Relaxed structures: Pm-3m RuAl(100) on Pbam PbZrO3(001)

8 cells of RuAl(100) on 1 of PbZrO3(001), with [010] along [100]; the film is strained by −0.9% and −1.3% in the plane and +1.3% along its normal. The learned potential PET-MAD placed the film on the substrate, for up to three pairs of terminations. DFT then relaxed up to 6 Å on each side of the interface, with the rest of the substrate held and the rest of the film rigid, and the same atoms of each slab alone.

The interface (32 Al, 72 O, 24 Pb, 32 Ru and 24 Zr atoms), relaxed in r2SCAN+rVV10:
184
Lattice="5.8805 0 0 0 11.8044 0 0 0 50.4" pbc="T T F"
Pb 0.816 1.592 7.645
Pb 3.758 4.315 7.644
O 4.185 7.847 7.948
O 1.24 9.854 7.947
Pb 1.85 7.668 7.987
Pb 4.792 10.034 7.981
O 4.606 2.264 8.111
O 1.671 3.641 8.11
O 0.28 0.316 9.537
O 3.228 5.578 9.543
O 0.258 6.092 9.779
O 3.192 11.617 9.775
Zr 4.489 7.271 9.914
Zr 1.544 10.436 9.913
Zr 4.364 1.495 10.048
Zr 1.427 4.406 10.047
O 2.529 8.52 10.053
O 5.467 9.186 10.052
O 2.973 2.888 10.554
O 0.034 3.013 10.552
Pb 1.242 1.542 12.035
Pb 4.179 4.365 12.035
O 4.12 7.146 11.977
Pb 1.685 7.46 12.045
Pb 4.629 10.252 12.048
O 1.182 10.557 11.976
O 4.71 1.018 12.057
O 1.774 4.884 12.058
O 0.182 2.816 13.819
O 3.122 3.086 13.819
O 2.759 8.718 13.819
O 5.699 8.989 13.819
Zr 4.36 1.469 14.084
Zr 1.42 4.433 14.084
Zr 4.46 7.371 14.084
Zr 1.52 10.335 14.084
O 2.94 0 14.265
O 0 5.902 14.265
O 0 0 14.472
O 2.94 5.902 14.472
Pb 1.189 1.45 16.129
O 4.562 1.858 16.129
O 1.622 4.045 16.129
Pb 4.129 4.452 16.129
Pb 1.752 7.352 16.129
O 4.259 7.76 16.129
O 1.319 9.947 16.129
Pb 4.692 10.354 16.129
O 0 0 17.787
O 2.94 5.902 17.787
O 2.94 0 17.994
O 0 5.902 17.994
Zr 4.36 1.469 18.175
Zr 1.42 4.433 18.175
Zr 4.46 7.371 18.175
Zr 1.52 10.335 18.175
O 0.182 2.816 18.44
O 3.122 3.086 18.44
O 2.759 8.718 18.44
O 5.699 8.989 18.44
O 4.705 1.11 20.226
Pb 1.231 1.52 20.226
Pb 4.172 4.382 20.226
O 1.764 4.792 20.226
O 4.116 7.013 20.226
Pb 1.709 7.422 20.226
Pb 4.649 10.284 20.226
O 1.176 10.694 20.226
O 0.182 2.816 22.012
O 3.122 3.086 22.012
O 2.759 8.718 22.012
O 5.699 8.989 22.012
Zr 4.36 1.469 22.277
Zr 1.42 4.433 22.277
Zr 4.46 7.371 22.277
Zr 1.52 10.335 22.277
O 2.94 0 22.458
O 0 5.902 22.458
O 0 0 22.665
O 2.94 5.902 22.665
Pb 1.189 1.45 24.322
O 4.562 1.858 24.322
O 1.622 4.045 24.322
Pb 4.129 4.452 24.322
Pb 1.752 7.352 24.322
O 4.259 7.76 24.322
O 1.319 9.947 24.322
Pb 4.692 10.354 24.322
O 0 0 25.98
O 2.94 5.902 25.98
O 2.941 -0.001 26.258
O 0 5.903 26.258
Zr 4.362 1.491 26.363
Zr 1.422 4.412 26.363
Zr 4.459 7.393 26.363
Zr 1.518 10.315 26.363
O 0.214 2.785 26.612
O 3.154 3.117 26.611
O 2.724 8.686 26.611
O 5.665 9.02 26.611
O 4.688 1.171 28.411
O 1.747 4.73 28.411
O 4.132 7.073 28.411
O 1.192 10.632 28.411
Pb 1.224 1.449 28.455
Pb 4.164 4.458 28.456
Pb 1.715 7.35 28.452
Pb 4.655 10.361 28.454
O 0.071 2.889 30.343
O 3.01 3.01 30.344
O 2.869 8.794 30.343
O 5.81 8.91 30.344
O 2.938 0 30.443
O 5.877 5.899 30.443
Zr 4.397 1.462 30.489
Zr 1.457 4.44 30.489
O 2.939 5.901 30.523
Zr 4.421 7.364 30.488
Zr 1.481 10.342 30.488
O 5.877 11.801 30.523
Ru 2.939 -0.001 32.537
Ru 0.009 2.938 32.504
Ru 2.949 2.962 32.504
Ru 5.879 5.901 32.537
Ru 2.929 8.84 32.504
Ru 5.87 8.864 32.504
Ru 2.939 5.901 32.564
Ru 5.879 11.803 32.564
Al 1.478 1.486 33.977
Al 4.406 1.484 33.984
Al 1.466 4.416 33.984
Al 4.418 4.414 33.977
Al 1.46 7.388 33.977
Al 4.412 7.386 33.984
Al 1.472 10.318 33.984
Al 4.4 10.316 33.977
Ru 5.879 2.947 35.472
Ru 2.938 2.953 35.472
Ru 2.939 5.901 35.476
Ru 5.879 5.901 35.476
Ru 2.939 8.849 35.472
Ru 5.88 8.855 35.472
Ru 2.939 11.803 35.476
Ru 5.879 11.803 35.476
Al 1.47 1.476 36.994
Al 4.408 1.476 36.997
Al 1.467 4.423 36.997
Al 4.41 4.423 36.994
Al 1.468 7.378 36.994
Al 4.41 7.378 36.997
Al 1.47 10.326 36.997
Al 4.408 10.325 36.994
Ru 2.939 2.95 38.496
Ru 5.879 2.95 38.496
Ru 2.939 5.901 38.496
Ru 5.879 5.901 38.496
Ru 2.939 8.852 38.496
Ru 5.879 8.852 38.496
Ru 2.939 11.803 38.496
Ru 5.879 11.803 38.496
Al 1.47 1.474 39.964
Al 4.41 1.474 39.964
Al 1.47 4.425 39.964
Al 4.41 4.425 39.964
Al 1.47 7.376 39.964
Al 4.41 7.376 39.964
Al 1.47 10.327 39.964
Al 4.41 10.327 39.964
Ru 2.939 2.949 41.518
Ru 5.88 2.949 41.518
Ru 2.939 5.9 41.518
Ru 5.88 5.9 41.518
Ru 2.939 8.851 41.518
Ru 5.88 8.851 41.518
Ru 2.939 11.802 41.518
Ru 5.88 11.802 41.518
Al 1.47 1.476 42.814
Al 4.41 1.476 42.814
Al 1.47 4.427 42.814
Al 4.41 4.427 42.814
Al 1.47 7.378 42.814
Al 4.41 7.378 42.814
Al 1.47 10.329 42.814
Al 4.41 10.329 42.814

The strained slab of Pm-3m RuAl(100) alone (32 Al and 32 Ru atoms), relaxed in r2SCAN+rVV10:
64
Lattice="5.8805 0 0 0 11.8044 0 0 0 24" pbc="T T F"
Ru 3.141 0.205 6.871
Ru 2.732 2.74 6.871
Ru 0.201 3.156 6.871
Ru 5.673 5.691 6.871
Ru 3.141 6.107 6.871
Ru 2.732 8.643 6.871
Ru 0.201 9.058 6.871
Ru 5.673 11.594 6.871
Al 1.378 1.384 8.356
Al 4.496 1.562 8.356
Al 4.318 4.335 8.356
Al 1.556 4.513 8.356
Al 1.378 7.286 8.356
Al 4.496 7.464 8.356
Al 4.318 10.237 8.356
Al 1.555 10.415 8.356
Ru 2.966 0.027 9.811
Ru 2.908 2.919 9.812
Ru 0.025 2.978 9.812
Ru 2.966 5.929 9.811
Ru 5.848 5.87 9.812
Ru 2.908 8.821 9.812
Ru 0.025 8.88 9.812
Ru 5.848 11.773 9.812
Al 1.451 1.457 11.322
Al 4.422 1.488 11.322
Al 1.482 4.439 11.322
Al 4.392 4.408 11.322
Al 1.451 7.359 11.322
Al 4.422 7.39 11.322
Al 1.482 10.342 11.322
Al 4.392 10.311 11.322
Ru 2.937 2.948 12.808
Ru 5.877 2.948 12.808
Ru 2.937 5.899 12.808
Ru 5.877 5.899 12.808
Ru 2.937 8.851 12.808
Ru 5.877 8.851 12.808
Ru 2.937 11.802 12.808
Ru 5.877 11.802 12.808
Al 1.467 1.473 14.275
Al 4.408 1.473 14.275
Al 1.467 4.424 14.275
Al 4.408 4.424 14.275
Al 1.467 7.375 14.275
Al 4.408 7.375 14.275
Al 1.467 10.326 14.275
Al 4.408 10.326 14.275
Ru 2.937 2.947 15.83
Ru 5.877 2.947 15.83
Ru 2.937 5.898 15.83
Ru 5.877 5.898 15.83
Ru 2.937 8.849 15.83
Ru 5.877 8.849 15.83
Ru 2.937 11.8 15.83
Ru 5.877 11.8 15.83
Al 1.467 1.474 17.126
Al 4.408 1.474 17.126
Al 1.467 4.426 17.126
Al 4.408 4.426 17.126
Al 1.467 7.377 17.126
Al 4.408 7.377 17.126
Al 1.467 10.328 17.126
Al 4.408 10.328 17.126

The interface (32 Al, 72 O, 24 Pb, 32 Ru and 24 Zr atoms), relaxed in r2SCAN+rVV10:
184
Lattice="5.8805 0 0 0 11.8044 0 0 0 48" pbc="T T F"
Pb 1.123 1.361 6.549
Pb 4.069 4.543 6.557
Pb 1.805 7.257 6.564
Pb 4.75 10.448 6.564
O 4.814 0.945 6.688
O 1.878 4.953 6.688
O 3.997 6.843 6.69
O 1.06 10.867 6.689
O 0.334 2.697 8.369
O 3.272 3.201 8.368
O 2.614 8.608 8.369
O 5.556 9.095 8.364
Zr 4.384 1.483 8.654
Zr 1.443 4.419 8.655
O 5.875 5.896 8.722
Zr 4.435 7.383 8.653
Zr 1.496 10.324 8.654
O 2.944 11.802 8.725
O 2.935 5.903 9.192
O 5.878 11.8 9.194
Pb 1.174 1.439 10.729
O 4.551 1.85 10.717
O 1.608 4.05 10.717
Pb 4.113 4.468 10.729
Pb 1.763 7.347 10.731
O 4.275 7.749 10.716
O 1.337 9.956 10.717
Pb 4.701 10.369 10.731
O 0 0 12.381
O 2.94 5.902 12.381
O 2.94 0 12.588
O 0 5.902 12.588
Zr 4.36 1.469 12.768
Zr 1.42 4.433 12.768
Zr 4.46 7.371 12.768
Zr 1.52 10.335 12.768
O 0.182 2.816 13.034
O 3.122 3.086 13.034
O 2.759 8.718 13.034
O 5.699 8.989 13.034
O 4.705 1.11 14.82
Pb 1.231 1.52 14.82
Pb 4.172 4.382 14.82
O 1.764 4.792 14.82
O 4.116 7.013 14.82
Pb 1.709 7.422 14.82
Pb 4.649 10.284 14.82
O 1.176 10.694 14.82
O 0.182 2.816 16.605
O 3.122 3.086 16.605
O 2.759 8.718 16.605
O 5.699 8.989 16.605
Zr 4.36 1.469 16.871
Zr 1.42 4.433 16.871
Zr 4.46 7.371 16.871
Zr 1.52 10.335 16.871
O 2.94 0 17.051
O 0 5.902 17.051
O 0 0 17.258
O 2.94 5.902 17.258
Pb 1.189 1.45 18.916
O 4.562 1.858 18.916
O 1.622 4.045 18.916
Pb 4.129 4.452 18.916
Pb 1.752 7.352 18.916
O 4.259 7.76 18.916
O 1.319 9.947 18.916
Pb 4.692 10.354 18.916
O 0 0 20.574
O 2.94 5.902 20.574
O 2.94 0 20.781
O 0 5.902 20.781
Zr 4.36 1.469 20.961
Zr 1.42 4.433 20.961
Zr 4.46 7.371 20.961
Zr 1.52 10.335 20.961
O 0.182 2.816 21.227
O 3.122 3.086 21.227
O 2.759 8.718 21.227
O 5.699 8.989 21.227
O 4.705 1.11 23.012
Pb 1.231 1.52 23.012
Pb 4.172 4.382 23.012
O 1.764 4.792 23.012
O 4.116 7.013 23.012
Pb 1.709 7.422 23.012
Pb 4.649 10.284 23.012
O 1.176 10.694 23.012
O 2.724 8.707 24.84
O 5.664 8.999 24.842
O 0.243 2.775 24.862
O 3.181 3.124 24.859
Zr 4.367 1.436 25.063
Zr 1.427 4.468 25.064
Zr 4.444 7.346 25.066
Zr 1.505 10.36 25.065
O 2.914 0.022 25.2
O 5.852 5.878 25.199
O 2.92 5.916 25.433
O 5.86 11.789 25.434
Pb 1.17 1.561 27.107
O 4.55 1.786 27.106
O 1.609 4.115 27.107
Pb 4.11 4.347 27.113
O 4.268 7.685 27.109
O 1.33 10.019 27.109
Pb 4.711 10.253 27.144
Pb 1.768 7.458 27.154
O 2.937 5.906 29.016
O 5.876 11.799 29.016
O 0.003 5.903 29.07
O 2.944 11.802 29.071
Zr 4.383 1.483 29.185
O 0.074 2.876 29.17
O 3.014 3.025 29.17
Zr 1.442 4.418 29.186
Zr 4.441 7.381 29.189
O 2.867 8.778 29.168
O 5.81 8.925 29.168
Zr 1.501 10.327 29.189
Ru 0 -0.001 31.193
Ru 2.942 0 31.209
Ru 0.01 2.942 31.241
Ru 2.951 2.959 31.241
Ru 0.001 5.901 31.209
Ru 2.94 5.902 31.193
Ru 2.932 8.844 31.24
Ru 5.872 8.861 31.24
Al 1.472 1.465 32.67
Al 4.413 1.467 32.678
Al 1.473 4.433 32.678
Al 4.412 4.436 32.67
Al 1.47 7.368 32.67
Al 4.41 7.369 32.676
Al 1.469 10.336 32.677
Al 4.41 10.337 32.67
Ru 0.001 -0.001 34.164
Ru 2.941 -0.001 34.167
Ru 2.939 2.951 34.169
Ru 5.879 2.95 34.169
Ru 0.001 5.902 34.166
Ru 2.941 5.902 34.164
Ru 0.003 8.853 34.169
Ru 2.943 8.852 34.169
Al 1.47 1.473 35.687
Al 4.411 1.473 35.69
Al 1.471 4.428 35.69
Al 4.411 4.428 35.687
Al 1.472 7.375 35.687
Al 4.412 7.375 35.69
Al 1.471 10.33 35.69
Al 4.412 10.33 35.687
Ru 0.001 -0.001 37.19
Ru 2.941 -0.001 37.19
Ru 0.001 2.95 37.19
Ru 2.941 2.95 37.19
Ru 0.001 5.901 37.19
Ru 2.941 5.901 37.19
Ru 0.001 8.852 37.19
Ru 2.941 8.852 37.19
Al 1.472 1.475 38.657
Al 4.412 1.475 38.657
Al 1.472 4.426 38.657
Al 4.412 4.426 38.657
Al 1.472 7.377 38.657
Al 4.412 7.377 38.657
Al 1.472 10.328 38.657
Al 4.412 10.328 38.657
Ru 0.001 2.949 40.212
Ru 2.942 2.949 40.212
Ru 0.001 5.9 40.212
Ru 2.942 5.9 40.212
Ru 0.001 8.851 40.212
Ru 2.942 8.851 40.212
Ru 0.001 11.802 40.212
Ru 2.942 11.802 40.212
Al 1.472 1.476 41.508
Al 4.412 1.476 41.508
Al 1.472 4.428 41.508
Al 4.412 4.428 41.508
Al 1.472 7.379 41.508
Al 4.412 7.379 41.508
Al 1.472 10.33 41.508
Al 4.412 10.33 41.508

The strained slab of Pm-3m RuAl(100) alone (32 Al and 32 Ru atoms), relaxed in r2SCAN+rVV10:
64
Lattice="5.8805 0 0 0 11.8044 0 0 0 24" pbc="T T F"
Al 0 2.949 6.901
Al 2.94 2.949 6.901
Al 0 5.9 6.901
Al 2.94 5.9 6.901
Al 0 8.851 6.901
Al 2.94 8.851 6.901
Al 0 11.802 6.901
Al 2.94 11.802 6.901
Ru 1.47 1.473 8.156
Ru 4.41 1.473 8.156
Ru 1.47 4.424 8.156
Ru 4.41 4.424 8.156
Ru 1.47 7.375 8.156
Ru 4.41 7.375 8.156
Ru 1.47 10.326 8.156
Ru 4.41 10.326 8.156
Al 0 2.949 9.724
Al 2.94 2.949 9.724
Al 0 5.9 9.724
Al 2.94 5.9 9.724
Al 0 8.851 9.724
Al 2.94 8.851 9.724
Al 0 11.802 9.724
Al 2.94 11.802 9.724
Ru 1.47 1.473 11.215
Ru 4.41 1.473 11.215
Ru 1.47 4.424 11.215
Ru 4.41 4.424 11.215
Ru 1.47 7.375 11.215
Ru 4.41 7.375 11.215
Ru 1.47 10.326 11.215
Ru 4.41 10.326 11.215
Al 2.939 2.949 12.699
Al 5.88 2.949 12.699
Al 2.939 5.9 12.699
Al 5.88 5.9 12.699
Al 2.939 8.851 12.699
Al 5.88 8.851 12.699
Al 2.939 11.802 12.699
Al 5.88 11.802 12.699
Ru 1.471 1.473 14.202
Ru 4.411 1.473 14.202
Ru 1.471 4.425 14.202
Ru 4.411 4.425 14.202
Ru 1.471 7.376 14.202
Ru 4.411 7.376 14.202
Ru 1.471 10.327 14.202
Ru 4.411 10.327 14.202
Al 0.001 2.949 15.686
Al 2.941 2.949 15.686
Al 0.001 5.9 15.686
Al 2.941 5.9 15.686
Al 0.001 8.852 15.686
Al 2.941 8.852 15.686
Al 0.001 11.803 15.686
Al 2.941 11.803 15.686
Ru 1.472 1.474 17.107
Ru 4.412 1.474 17.107
Ru 1.472 4.425 17.107
Ru 4.412 4.425 17.107
Ru 1.472 7.377 17.107
Ru 4.412 7.377 17.107
Ru 1.472 10.328 17.107
Ru 4.412 10.328 17.107
